Relaxed structures from a DFT study of Os on Al's site in Al2O3 (R-3c)

They can include metastable forms and reference structures, such as a clean host or a free molecule. Learned potentials proposed many of the starting structures, and made any amorphous part.

A periodic cell (Al75O114Os, charge +2, net moment 3 μB), relaxed in HSE06:
190
Lattice="4.7596 10.9917 -4.3321 7.1393 -9.6178 -4.3321 -11.8989 -1.374 -4.3321" pbc="T T T"
Al 0.006 0.004 -11.099
Al 0.014 -2.763 -10.607
Al -2.374 1.395 -10.607
Al 2.382 1.376 -10.592
O -3.118 -5.383 -9.751
O -3.117 -2.868 -9.757
O -0.718 -1.264 -9.757
O -3.306 0.012 -9.757
O 1.461 -0.007 -9.751
O -0.922 4.124 -9.753
O -3.107 5.387 -9.753
O -0.93 -4.117 -9.741
O 1.651 -2.863 -9.749
O 4.033 -1.264 -9.746
O 6.217 -0.001 -9.75
O -0.729 1.255 -9.741
O 4.029 1.26 -9.746
O -3.106 2.863 -9.749
O 1.65 2.858 -9.747
Al -2.38 -1.373 -9.09
Al -4.777 -5.5 -8.912
Al 0.005 -5.501 -8.912
Al 2.392 -1.386 -8.912
Al 7.136 -1.376 -8.913
Al 4.76 2.745 -8.905
Al -4.755 2.766 -8.912
Al 0.002 2.756 -8.912
Al -2.395 6.87 -8.904
Al -2.396 -4.175 -8.46
Al -4.798 0.041 -8.46
Al 0.054 0.013 -8.46
Al -4.759 -8.24 -8.423
Al 2.395 -4.132 -8.439
Al 4.755 0 -8.423
Al 9.519 0.001 -8.433
Al -2.379 4.141 -8.439
Al 2.382 4.104 -8.421
Al -4.76 8.246 -8.425
O -3.839 -9.614 -7.583
O -6.409 -8.353 -7.583
O -1.657 -8.354 -7.58
O 0.726 -6.762 -7.581
O -4.03 -6.749 -7.581
O -6.214 -5.486 -7.583
O -1.456 -5.493 -7.58
O 3.307 -5.502 -7.589
O 0.747 -4.257 -7.592
O -4.025 -4.218 -7.575
O 5.487 -4.231 -7.586
O -6.441 -2.64 -7.592
O -1.606 -2.65 -7.603
O 3.098 -2.638 -7.583
O 7.865 -2.633 -7.588
O -3.873 -1.406 -7.603
O 0.905 -1.376 -7.575
O 5.679 -1.373 -7.583
O 10.44 -1.371 -7.582
O -6.41 -0.114 -7.579
O -1.662 -0.065 -7.603
O 3.1 -0.115 -7.581
O 7.87 -0.111 -7.582
O -4.021 1.473 -7.575
O 0.726 1.487 -7.58
O 5.485 1.484 -7.583
O 10.246 1.484 -7.582
O -6.21 2.743 -7.581
O 3.304 2.744 -7.58
O 8.064 2.749 -7.588
O -1.447 2.777 -7.592
O -4.025 4.003 -7.583
O 0.734 4.011 -7.581
O 5.489 4.006 -7.581
O -6.41 5.606 -7.583
O -1.648 5.617 -7.589
O 3.114 5.601 -7.579
O -3.84 6.868 -7.586
O 0.93 6.873 -7.587
O -6.412 8.129 -7.588
O -1.667 8.135 -7.578
O -4.036 9.731 -7.581
Al 9.518 -2.754 -6.767
Al 7.133 1.378 -6.767
Al -7.139 -6.864 -6.749
Al -2.38 -6.873 -6.737
Al 2.379 -6.868 -6.739
Al -4.862 -2.805 -6.744
Al 0.1 -2.807 -6.744
Al 4.754 -2.75 -6.749
Al -7.143 1.377 -6.737
Al 2.383 1.377 -6.737
Al -2.379 1.492 -6.744
Al -4.755 5.493 -6.749
Al -0.001 5.495 -6.739
Al 4.765 5.484 -6.73
Al -2.394 9.619 -6.73
Al -4.752 -5.513 -6.257
Al 0.001 -5.518 -6.258
Al 4.757 -5.494 -6.258
Al -7.16 -1.363 -6.258
Os -2.38 -1.373 -6.327
Al 2.391 -1.358 -6.257
Al 7.118 -1.379 -6.275
Al -9.52 2.746 -6.26
Al -4.78 2.751 -6.257
Al 0.019 2.761 -6.258
Al 4.757 2.75 -6.26
Al -2.381 6.868 -6.258
Al 7.141 6.871 -6.258
Al 2.376 -9.617 -6.238
Al 2.38 6.868 -6.238
O 4.032 -9.73 -5.423
O 1.65 -8.131 -5.416
O 6.409 -8.131 -5.418
O -0.925 -6.872 -5.413
O 3.835 -6.87 -5.423
O -3.103 -5.608 -5.413
O 1.649 -5.607 -5.418
O 6.406 -5.608 -5.414
O -5.482 -4.011 -5.412
O -0.719 -3.992 -5.426
O 4.027 -4.009 -5.421
O -3.286 -2.782 -5.408
O -8.061 -2.746 -5.418
O 1.455 -2.741 -5.412
O 6.212 -2.746 -5.417
O -10.248 -1.485 -5.416
O -5.478 -1.503 -5.426
O -0.708 -1.453 -5.408
O 4.029 -1.485 -5.421
O -7.87 0.116 -5.413
O -3.147 0.115 -5.408
O 1.648 0.118 -5.413
O 6.417 0.116 -5.409
O -10.444 1.377 -5.414
O -5.686 1.37 -5.413
O -0.943 1.374 -5.426
O 3.839 1.375 -5.415
O -7.87 2.638 -5.415
O -3.114 2.632 -5.412
O 1.654 2.636 -5.413
O 6.415 2.644 -5.419
O -5.488 4.233 -5.421
O -0.728 4.233 -5.418
O 4.034 4.234 -5.414
O -3.301 5.493 -5.421
O 1.457 5.496 -5.416
O 6.218 5.5 -5.414
O -0.727 6.758 -5.423
O 4.031 6.759 -5.418
O 1.651 8.359 -5.423
O 6.41 8.358 -5.423
O 3.834 9.617 -5.423
Al 4.758 -8.24 -4.581
Al 2.387 -4.134 -4.572
Al -9.523 0.001 -4.573
Al 4.751 -0.001 -4.58
Al -2.373 4.136 -4.572
Al 2.381 4.125 -4.573
Al 4.762 8.244 -4.581
Al -2.345 -4.177 -4.53
Al -4.826 -0.002 -4.53
Al 0.03 0.059 -4.53
Al 2.378 -6.87 -4.093
Al 4.742 -2.756 -4.107
Al -7.157 1.382 -4.088
Al 2.394 1.386 -4.088
Al 0.001 5.496 -4.093
Al 4.762 5.493 -4.091
Al -4.796 -2.76 -4.048
Al 0.028 -2.772 -4.048
Al -2.373 1.412 -4.048
O 3.111 -5.384 -3.254
O -1.644 -2.857 -3.266
O 3.099 -2.861 -3.257
O -4.033 -1.269 -3.266
O 0.722 -1.256 -3.255
O -1.464 0.006 -3.266
O -4.033 1.255 -3.255
O 3.111 5.384 -3.25
O 0.927 -4.136 -3.246
O -6.227 -0.001 -3.246
O 3.299 0.005 -3.249
O 0.732 1.272 -3.246
O -1.642 2.872 -3.246
O 3.111 2.864 -3.248
O 0.925 4.126 -3.249
Al -2.38 -1.373 -2.407
Al 2.38 -1.373 -2.407
Al 0.007 2.76 -2.398
Al 0.001 0.003 -1.906

A periodic cell (Al75O114Os, charge +1, net moment 2 μB), relaxed in HSE06:
190
Lattice="4.7596 10.9917 -4.3321 7.1393 -9.6178 -4.3321 -11.8989 -1.374 -4.3321" pbc="T T T"
Al 0.005 0.001 -11.094
Al 0.011 -2.761 -10.606
Al -2.375 1.386 -10.601
Al 2.383 1.372 -10.592
O -0.926 -4.127 -9.755
O -3.114 -2.866 -9.762
O -0.715 -1.262 -9.77
O -3.303 0.002 -9.758
O 1.463 -0.006 -9.751
O -0.723 1.26 -9.752
O -0.924 4.119 -9.751
O -3.116 -5.386 -9.75
O 1.651 -2.861 -9.75
O 4.033 -1.263 -9.747
O 6.217 0.001 -9.748
O 4.031 1.26 -9.746
O -3.107 2.86 -9.749
O 1.651 2.853 -9.747
O -3.111 5.383 -9.75
Al -2.366 -1.381 -9.036
Al -4.773 -5.5 -8.908
Al 0.003 -5.501 -8.911
Al 2.389 -1.382 -8.909
Al 7.138 -1.375 -8.911
Al 4.76 2.745 -8.904
Al -4.757 2.76 -8.908
Al 0 2.752 -8.908
Al -2.391 6.867 -8.903
Al -4.785 0.031 -8.452
Al 0.039 0.012 -8.454
Al -4.759 -8.243 -8.424
Al -2.392 -4.165 -8.448
Al 2.39 -4.128 -8.434
Al 4.757 0 -8.424
Al 9.519 0 -8.433
Al -2.38 4.132 -8.431
Al 2.38 4.107 -8.422
Al -4.759 8.245 -8.425
O -3.836 -9.617 -7.585
O -6.411 -8.355 -7.583
O -1.655 -8.357 -7.58
O -4.032 -6.757 -7.581
O 0.725 -6.76 -7.58
O -6.218 -5.495 -7.585
O -1.458 -5.503 -7.582
O 3.305 -5.495 -7.581
O 0.743 -4.253 -7.591
O -4.031 -4.23 -7.58
O 5.488 -4.231 -7.583
O -1.601 -2.675 -7.642
O -6.425 -2.64 -7.585
O 3.102 -2.636 -7.583
O 7.867 -2.635 -7.586
O -3.866 -1.398 -7.607
O 0.911 -1.374 -7.579
O 5.68 -1.373 -7.582
O 10.441 -1.374 -7.586
O -6.409 -0.111 -7.581
O 3.104 -0.114 -7.58
O 7.869 -0.112 -7.584
O -1.652 -0.04 -7.631
O -4.03 1.484 -7.581
O 0.73 1.487 -7.581
O 5.487 1.484 -7.581
O 10.247 1.485 -7.585
O -6.216 2.747 -7.582
O 3.304 2.744 -7.579
O 8.063 2.748 -7.585
O -1.452 2.768 -7.585
O -4.03 4.009 -7.585
O 0.731 4.008 -7.58
O 5.488 4.007 -7.579
O -6.409 5.607 -7.585
O -1.652 5.611 -7.582
O 3.112 5.601 -7.583
O -3.838 6.87 -7.584
O 0.923 6.86 -7.57
O -6.409 8.129 -7.59
O -1.656 8.133 -7.579
O -4.032 9.73 -7.581
Al 0.067 -2.792 -6.751
Al 9.52 -2.752 -6.759
Al 7.137 1.375 -6.759
Al -7.141 -6.868 -6.744
Al -2.382 -6.877 -6.737
Al 2.376 -6.864 -6.735
Al -4.822 -2.795 -6.722
Al 4.756 -2.749 -6.744
Al -7.141 1.377 -6.736
Al 2.382 1.375 -6.737
Al -2.387 1.451 -6.731
Al -4.756 5.495 -6.746
Al -0.002 5.491 -6.735
Al 4.761 5.489 -6.734
Al -2.384 9.618 -6.735
Al -4.758 -5.511 -6.256
Al -0.003 -5.512 -6.258
Al 4.757 -5.495 -6.257
Al -7.149 -1.368 -6.256
Os -2.366 -1.364 -6.316
Al 2.387 -1.365 -6.256
Al 7.126 -1.378 -6.27
Al -9.521 2.746 -6.259
Al 4.759 2.749 -6.259
Al -4.773 2.753 -6.256
Al 0.01 2.754 -6.258
Al -2.378 6.87 -6.258
Al 7.14 6.869 -6.258
Al 2.379 -9.613 -6.246
Al 2.376 6.867 -6.248
O 4.033 -9.73 -5.419
O 1.649 -8.131 -5.41
O 6.41 -8.132 -5.417
O -0.924 -6.874 -5.413
O 3.835 -6.867 -5.415
O -3.108 -5.623 -5.413
O 1.647 -5.608 -5.415
O 6.408 -5.609 -5.415
O -5.504 -4.026 -5.415
O -0.726 -3.998 -5.427
O 4.03 -4.009 -5.418
O -3.343 -2.827 -5.377
O -8.063 -2.747 -5.416
O 1.461 -2.75 -5.417
O 6.214 -2.747 -5.417
O -10.247 -1.485 -5.415
O -5.485 -1.494 -5.422
O -0.676 -1.469 -5.386
O 4.031 -1.485 -5.418
O -7.87 0.114 -5.414
O 1.654 0.117 -5.411
O 6.415 0.115 -5.413
O -3.168 0.192 -5.388
O -10.443 1.375 -5.414
O -5.693 1.379 -5.411
O -0.932 1.376 -5.42
O 3.841 1.374 -5.414
O -7.873 2.638 -5.415
O 1.654 2.635 -5.413
O 6.414 2.641 -5.419
O -3.113 2.661 -5.415
O -5.489 4.236 -5.42
O -0.726 4.234 -5.414
O 4.032 4.233 -5.415
O -3.303 5.5 -5.417
O 1.458 5.494 -5.412
O 6.216 5.498 -5.416
O -0.729 6.757 -5.416
O 4.03 6.758 -5.419
O 1.651 8.358 -5.42
O 6.411 8.356 -5.42
O 3.836 9.617 -5.421
Al 4.758 -8.241 -4.578
Al -2.366 -4.164 -4.551
Al 2.386 -4.13 -4.573
Al -9.521 0.001 -4.573
Al 4.757 -0.002 -4.575
Al -2.375 4.137 -4.571
Al 2.381 4.123 -4.573
Al 4.762 8.243 -4.581
Al -4.803 0.003 -4.545
Al 0.025 0.048 -4.536
Al 2.378 -6.871 -4.091
Al -4.77 -2.759 -4.064
Al 0.019 -2.763 -4.062
Al 4.75 -2.753 -4.099
Al -7.151 1.38 -4.089
Al -2.388 1.4 -4.066
Al 2.394 1.382 -4.089
Al 0.002 5.496 -4.091
Al 4.76 5.494 -4.092
O 3.108 -5.385 -3.251
O -1.649 -2.86 -3.26
O 3.104 -2.861 -3.253
O -4.032 -1.26 -3.256
O -1.46 0.006 -3.259
O 3.109 5.382 -3.252
O 0.925 -4.13 -3.248
O 0.73 -1.258 -3.245
O -6.224 0.001 -3.248
O 3.303 0.003 -3.248
O -4.039 1.269 -3.236
O 0.734 1.27 -3.246
O -1.648 2.867 -3.246
O 3.111 2.863 -3.248
O 0.924 4.123 -3.247
Al -2.381 -1.373 -2.411
Al 2.383 -1.374 -2.405
Al 0.002 2.755 -2.401
Al 0.002 0 -1.911

A periodic cell (Al75O114Os, net moment 1 μB), relaxed in HSE06:
190
Lattice="4.7596 10.9917 -4.3321 7.1393 -9.6178 -4.3321 -11.8989 -1.374 -4.3321" pbc="T T T"
Al 0.001 0 -11.087
Al 0.004 -2.756 -10.599
Al -2.375 1.381 -10.599
Al 2.382 1.372 -10.591
O -3.115 -5.387 -9.751
O -0.924 -4.133 -9.764
O -3.11 -2.866 -9.772
O -0.722 -1.261 -9.772
O -3.306 0.004 -9.772
O 1.463 -0.005 -9.751
O -0.718 1.266 -9.764
O 1.65 -2.86 -9.749
O 4.033 -1.261 -9.747
O 6.217 0.002 -9.75
O 4.031 1.262 -9.747
O -3.107 2.858 -9.749
O 1.652 2.852 -9.747
O -0.924 4.119 -9.748
O -3.114 5.378 -9.746
Al -2.38 -1.374 -8.989
Al -4.768 -5.499 -8.904
Al 0.001 -5.495 -8.907
Al 2.386 -1.38 -8.904
Al 7.138 -1.375 -8.911
Al -0.001 2.748 -8.907
Al 4.759 2.748 -8.904
Al -4.757 2.756 -8.904
Al -2.392 6.864 -8.904
Al -4.759 -8.244 -8.424
Al -2.389 -4.153 -8.446
Al 2.382 -4.123 -8.424
Al -4.782 0.023 -8.446
Al 0.032 0.008 -8.446
Al 4.76 0.001 -8.424
Al 9.519 0 -8.436
Al -2.379 4.124 -8.424
Al 2.378 4.111 -8.423
Al -4.759 8.246 -8.423
O -1.599 -2.686 -7.657
O -3.906 -1.394 -7.657
O -1.634 -0.042 -7.657
O -3.835 -9.618 -7.585
O -6.411 -8.355 -7.584
O -1.653 -8.357 -7.58
O -4.032 -6.76 -7.581
O 0.725 -6.756 -7.579
O -6.217 -5.499 -7.585
O -1.46 -5.505 -7.584
O 3.303 -5.491 -7.576
O -4.031 -4.237 -7.583
O 0.735 -4.241 -7.582
O 5.49 -4.233 -7.581
O -6.42 -2.638 -7.582
O 3.112 -2.635 -7.585
O 7.867 -2.637 -7.587
O 0.925 -1.373 -7.583
O 5.681 -1.375 -7.584
O 10.442 -1.374 -7.59
O -6.417 -0.106 -7.584
O 3.111 -0.112 -7.581
O 7.868 -0.112 -7.59
O -4.033 1.488 -7.583
O 0.737 1.488 -7.584
O 5.488 1.488 -7.585
O 10.248 1.486 -7.59
O 3.304 2.746 -7.58
O 8.062 2.749 -7.587
O -6.218 2.75 -7.581
O -1.454 2.757 -7.582
O -4.033 4.012 -7.585
O 0.729 4.006 -7.579
O 5.488 4.011 -7.579
O -6.41 5.607 -7.584
O -1.656 5.605 -7.576
O 3.11 5.6 -7.58
O -3.839 6.87 -7.581
O 0.917 6.852 -7.556
O -6.409 8.131 -7.587
O -1.655 8.13 -7.578
O -4.03 9.73 -7.579
Al 9.519 -2.749 -6.755
Al 7.139 1.374 -6.755
Al -7.14 -6.869 -6.74
Al -2.382 -6.874 -6.736
Al 2.375 -6.862 -6.732
Al -4.782 -2.767 -6.728
Al 0.028 -2.758 -6.728
Al 4.759 -2.749 -6.74
Al -7.141 1.378 -6.736
Al -2.385 1.402 -6.728
Al 2.385 1.374 -6.736
Al -4.758 5.496 -6.74
Al -0.004 5.488 -6.732
Al 4.76 5.495 -6.737
Al -2.381 9.618 -6.737
Al 2.381 -9.611 -6.253
Al -4.761 -5.501 -6.253
Al -0.002 -5.499 -6.259
Al 4.76 -5.497 -6.257
Al -7.141 -1.371 -6.259
Os -2.38 -1.374 -6.303
Al 2.385 -1.373 -6.253
Al 7.131 -1.374 -6.267
Al -9.522 2.747 -6.259
Al 0.004 2.748 -6.259
Al -4.763 2.751 -6.253
Al 4.76 2.751 -6.259
Al -2.379 6.87 -6.257
Al 2.373 6.867 -6.253
Al 7.139 6.87 -6.257
O 4.033 -9.73 -5.419
O 1.647 -8.131 -5.408
O 6.412 -8.133 -5.418
O -0.922 -6.873 -5.414
O 3.838 -6.866 -5.412
O -3.109 -5.628 -5.41
O 1.65 -5.611 -5.412
O 6.411 -5.61 -5.415
O -5.521 -4.031 -5.417
O -0.724 -4.01 -5.419
O 4.039 -4.012 -5.414
O -3.373 -2.866 -5.363
O 1.492 -2.766 -5.417
O -8.064 -2.746 -5.412
O 6.218 -2.747 -5.417
O -10.245 -1.483 -5.408
O -5.49 -1.49 -5.419
O -0.591 -1.489 -5.363
O 4.034 -1.486 -5.416
O -7.87 0.113 -5.414
O 1.669 0.121 -5.41
O 6.402 0.118 -5.432
O -3.175 0.232 -5.363
O -10.442 1.374 -5.415
O -5.699 1.385 -5.41
O -0.924 1.377 -5.419
O 3.844 1.379 -5.415
O -7.875 2.639 -5.415
O 1.654 2.637 -5.414
O 6.412 2.643 -5.419
O -3.11 2.675 -5.417
O -5.49 4.237 -5.416
O -0.725 4.234 -5.412
O 4.031 4.234 -5.415
O -3.304 5.503 -5.414
O 1.459 5.492 -5.408
O 6.215 5.497 -5.415
O -0.732 6.756 -5.412
O 4.029 6.757 -5.418
O 1.65 8.357 -5.419
O 6.414 8.353 -5.412
O 3.836 9.616 -5.419
Al 4.759 -8.243 -4.579
Al -2.367 -4.152 -4.558
Al 2.391 -4.13 -4.572
Al -9.519 0.001 -4.572
Al -4.792 0.004 -4.558
Al 0.02 0.026 -4.558
Al 4.76 -0.001 -4.575
Al -2.378 4.135 -4.572
Al 2.38 4.121 -4.572
Al 4.761 8.243 -4.579
Al 2.378 -6.871 -4.091
Al -4.767 -2.768 -4.076
Al 0.021 -2.745 -4.076
Al 4.758 -2.749 -4.092
Al -7.147 1.381 -4.091
Al -2.393 1.39 -4.076
Al 2.39 1.377 -4.091
Al 0.002 5.495 -4.091
Al 4.759 5.495 -4.092
O -1.649 -2.864 -3.254
O -4.035 -1.262 -3.254
O -1.455 0.003 -3.254
O 3.107 5.382 -3.253
O 3.109 -5.386 -3.249
O 0.926 -4.125 -3.245
O 3.113 -2.863 -3.244
O 0.747 -1.258 -3.224
O -6.224 0.002 -3.248
O 3.306 0.002 -3.247
O -4.043 1.275 -3.224
O 0.735 1.267 -3.248
O -1.65 2.864 -3.245
O 3.109 2.862 -3.248
O 0.922 4.121 -3.247
Al -2.38 -1.374 -2.419
Al 2.389 -1.374 -2.4
Al 0.001 2.749 -2.405
Al 0.005 -0.005 -1.921

A periodic cell (Al75O114Os, net moment 1 μB), relaxed in HSE06:
190
Lattice="4.7596 10.9917 -4.3321 7.1393 -9.6178 -4.3321 -11.8989 -1.374 -4.3321" pbc="T T T"
Al 0.002 0 -11.072
Al 0.001 -2.747 -10.591
Al -2.378 1.373 -10.583
Al 2.378 1.376 -10.587
O 1.653 -2.853 -9.75
O -0.724 -1.264 -9.753
O -3.114 -5.378 -9.747
O -0.924 -4.118 -9.747
O -3.108 -2.857 -9.744
O 4.032 -1.268 -9.744
O -3.303 0.001 -9.742
O 1.459 -0.001 -9.747
O 6.213 -0.005 -9.722
O -0.724 1.263 -9.75
O 4.021 1.256 -9.73
O -3.111 2.859 -9.744
O 1.651 2.861 -9.745
O -0.924 4.113 -9.747
O -3.111 5.38 -9.747
Al -4.763 -5.496 -8.904
Al 0 -5.49 -8.91
Al -2.374 -1.369 -8.908
Al 2.381 -1.374 -8.904
Al 7.144 -1.381 -8.894
Al 0.002 2.745 -8.904
Al 4.751 2.747 -8.894
Al -4.766 2.75 -8.908
Al -2.385 6.867 -8.91
Al -4.759 -8.243 -8.422
Al -2.381 -4.123 -8.425
Al 2.381 -4.119 -8.427
Al -4.759 0 -8.41
Al 0.01 -0.001 -8.43
Al 4.76 -0.001 -8.407
Al 9.52 0 -8.407
Al -2.378 4.121 -8.425
Al 2.379 4.122 -8.422
Al -4.763 8.243 -8.427
O -3.839 -9.618 -7.581
O -6.41 -8.356 -7.578
O -1.662 -8.352 -7.579
O -4.032 -6.759 -7.579
O 0.729 -6.755 -7.579
O -6.219 -5.502 -7.585
O -1.459 -5.493 -7.577
O 3.303 -5.487 -7.577
O -4.032 -4.239 -7.583
O 0.73 -4.234 -7.583
O 5.49 -4.232 -7.581
O -6.423 -2.65 -7.606
O -1.646 -2.641 -7.581
O 3.11 -2.636 -7.584
O 7.867 -2.636 -7.578
O -3.835 -1.377 -7.575
O 0.928 -1.376 -7.583
O 5.683 -1.376 -7.574
O 10.443 -1.373 -7.578
O -6.414 -0.112 -7.575
O -1.633 -0.116 -7.606
O 3.109 -0.114 -7.578
O 7.868 -0.112 -7.572
O -4.029 1.489 -7.575
O 0.736 1.486 -7.585
O 5.488 1.486 -7.572
O 10.249 1.487 -7.574
O -1.452 2.749 -7.583
O 3.303 2.749 -7.578
O 8.062 2.748 -7.572
O -6.222 2.766 -7.606
O -4.029 4.017 -7.581
O 0.73 4.009 -7.579
O 5.487 4.01 -7.574
O -6.412 5.613 -7.583
O -1.652 5.605 -7.577
O 3.109 5.606 -7.581
O -3.837 6.871 -7.583
O 0.925 6.858 -7.579
O -6.411 8.133 -7.584
O -1.653 8.13 -7.579
O -4.039 9.726 -7.577
Al -4.774 -2.764 -6.753
Al -7.146 1.394 -6.753
Al -2.358 1.369 -6.753
Al -7.141 -6.871 -6.738
Al -2.382 -6.868 -6.736
Al 2.373 -6.838 -6.716
Al 0.01 -2.751 -6.74
Al 4.759 -2.749 -6.739
Al 9.519 -2.746 -6.738
Al 2.382 1.373 -6.738
Al 7.14 1.374 -6.726
Al -4.762 5.506 -6.74
Al 0 5.493 -6.736
Al 4.759 5.497 -6.74
Al -2.403 9.596 -6.716
Al -4.76 -5.51 -6.257
Al -0.008 -5.495 -6.259
Al 4.763 -5.495 -6.255
Al -7.172 -1.377 -6.272
Al -2.361 -1.401 -6.272
Al 2.381 -1.375 -6.259
Al 7.138 -1.375 -6.251
Al 4.759 2.749 -6.251
Al -9.53 2.755 -6.257
Al -4.745 2.778 -6.272
Al 0.012 2.754 -6.257
Al -2.376 6.862 -6.258
Al 2.379 6.866 -6.255
Al 7.138 6.869 -6.259
Al 2.38 -9.618 -6.173
O -5.555 -1.606 -5.466
O -2.971 0.114 -5.466
O -5.752 1.492 -5.466
O 4.037 -9.731 -5.39
O 1.65 -8.126 -5.39
O 6.409 -8.131 -5.413
O -0.922 -6.872 -5.413
O 3.837 -6.859 -5.398
O -3.107 -5.612 -5.415
O 1.645 -5.606 -5.412
O 6.412 -5.608 -5.413
O -5.491 -4.049 -5.412
O -0.729 -4.012 -5.415
O 4.03 -4.011 -5.415
O -8.079 -2.757 -5.42
O -3.305 -2.753 -5.41
O 1.463 -2.753 -5.418
O 6.216 -2.752 -5.418
O -10.249 -1.485 -5.415
O -0.712 -1.496 -5.42
O 4.028 -1.489 -5.421
O -7.87 0.117 -5.41
O 1.656 0.111 -5.415
O 6.413 0.112 -5.41
O -10.445 1.374 -5.415
O -0.887 1.391 -5.412
O 3.839 1.372 -5.412
O -3.103 2.636 -5.41
O 1.66 2.638 -5.415
O 6.41 2.635 -5.41
O -7.9 2.658 -5.412
O -0.726 4.237 -5.415
O 4.028 4.237 -5.418
O -5.487 4.253 -5.42
O -3.3 5.497 -5.415
O 1.457 5.495 -5.413
O 6.217 5.5 -5.421
O -0.726 6.759 -5.413
O 4.031 6.759 -5.415
O 1.661 8.35 -5.398
O 6.404 8.353 -5.418
O 3.842 9.622 -5.412
Al 4.764 -8.236 -4.562
Al -2.378 -4.125 -4.57
Al 2.379 -4.123 -4.571
Al -9.522 0 -4.57
Al 0.005 -0.003 -4.578
Al 4.761 -0.007 -4.576
Al -2.377 4.125 -4.57
Al 2.382 4.124 -4.572
Al 4.76 8.245 -4.571
Os -4.759 0 -4.527
Al 2.379 -6.87 -4.075
Al -4.765 -2.777 -4.101
Al 0.002 -2.751 -4.095
Al 4.754 -2.756 -4.098
Al -7.162 1.393 -4.101
Al -2.351 1.384 -4.102
Al 2.38 1.376 -4.093
Al 0.001 5.495 -4.09
Al 4.756 5.504 -4.098
O 0.922 -4.123 -3.252
O 3.104 -2.864 -3.251
O 0.728 -1.263 -3.251
O 3.105 2.863 -3.251
O 3.105 5.389 -3.253
O 3.107 -5.384 -3.246
O -1.643 -2.865 -3.244
O -4.014 -1.333 -3.173
O -6.287 0.021 -3.173
O -1.455 -0.001 -3.247
O 3.295 -0.002 -3.249
O -3.978 1.312 -3.173
O 0.732 1.262 -3.245
O -1.642 2.868 -3.247
O 0.922 4.123 -3.247
Al -2.349 -1.384 -2.384
Al 2.372 -1.381 -2.408
Al 0.003 2.749 -2.404
Al 0.005 0.007 -1.926
